Relaxed structures: Pm-3m LaSn3(111) on P63/mmc Pr(0001)

4 cells of LaSn3(111) on 13 of Pr(0001), with [01-1] along [7-5-20]; the film is strained by −0.6% and −0.6% in the plane and +0.7% along its normal. The learned potential PET-MAD placed the film on the substrate, for up to three pairs of terminations. DFT then relaxed up to 6 Å on each side of the interface, with the rest of the substrate held and the rest of the film rigid, and the same atoms of each slab alone.

The strained slab of Pm-3m LaSn3(111) alone (20 La and 60 Sn atoms), relaxed in r2SCAN+rVV10:
80
Lattice="-3.7272 12.9113 0 -9.3179 -9.6834 0 0 0 25.6" pbc="T T F"
Sn -9.268 -5.53 7.235
Sn -4.61 -0.688 7.236
Sn -11.131 0.927 7.235
Sn -6.473 5.767 7.236
Sn -8.406 -8.494 7.266
Sn -3.749 -3.651 7.268
Sn -6.754 -2.908 7.265
Sn -10.268 -2.038 7.265
Sn -2.095 1.934 7.266
Sn -5.611 2.804 7.267
Sn -8.617 3.548 7.265
Sn -3.956 8.391 7.267
La -5.963 -6.168 7.425
La -1.304 -1.326 7.425
La -7.826 0.288 7.425
La -3.167 5.129 7.425
Sn -7.878 -6.753 9.99
Sn -5.492 -4.269 10
Sn -3.22 -1.91 9.989
Sn -6.4 -1.123 9.988
Sn -9.742 -0.296 9.989
Sn -0.833 0.572 10
Sn -7.356 2.186 10
Sn -1.741 3.719 9.988
Sn -5.082 4.546 9.99
Sn -8.264 5.332 9.988
Sn -2.696 7.027 10.001
Sn -3.606 10.175 9.989
La -8.764 -3.514 10.079
La -4.105 1.328 10.079
La -10.627 2.942 10.079
La -5.969 7.784 10.079
La -9.693 -7.279 12.796
Sn -7.364 -4.859 12.796
Sn -10.625 -4.052 12.796
La -5.034 -2.438 12.796
Sn -8.296 -1.631 12.796
La -11.557 -0.824 12.796
Sn -2.705 -0.017 12.796
Sn -5.966 0.79 12.796
Sn -9.227 1.597 12.796
Sn -12.489 2.404 12.796
Sn -3.637 3.211 12.796
La -6.898 4.018 12.796
Sn -10.159 4.825 12.796
Sn -4.569 6.439 12.796
Sn -7.83 7.246 12.796
Sn -5.5 9.666 12.796
La -7.834 0.248 15.471
La -3.175 5.09 15.471
La -9.698 6.704 15.471
La -5.039 11.545 15.471
Sn -8.358 -8.57 15.567
Sn -9.251 -5.469 15.565
Sn -3.699 -3.728 15.567
Sn -6.839 -2.96 15.558
Sn -10.221 -2.115 15.567
Sn -4.592 -0.627 15.565
Sn -11.115 0.987 15.565
Sn -2.18 1.882 15.558
Sn -5.562 2.727 15.567
Sn -8.703 3.496 15.558
Sn -6.456 5.828 15.565
Sn -4.043 8.338 15.558
La -8.766 -3.513 18.122
La -4.107 1.329 18.122
La -10.63 2.943 18.122
La -5.971 7.784 18.122
Sn -8 -6.789 18.301
Sn -5.468 -4.163 18.309
Sn -3.341 -1.947 18.301
Sn -6.32 -1.203 18.302
Sn -9.864 -0.333 18.301
Sn -0.809 0.678 18.309
Sn -7.332 2.292 18.309
Sn -1.661 3.639 18.302
Sn -5.205 4.509 18.301
Sn -8.183 5.253 18.302
Sn -2.673 7.134 18.309
Sn -3.524 10.094 18.302
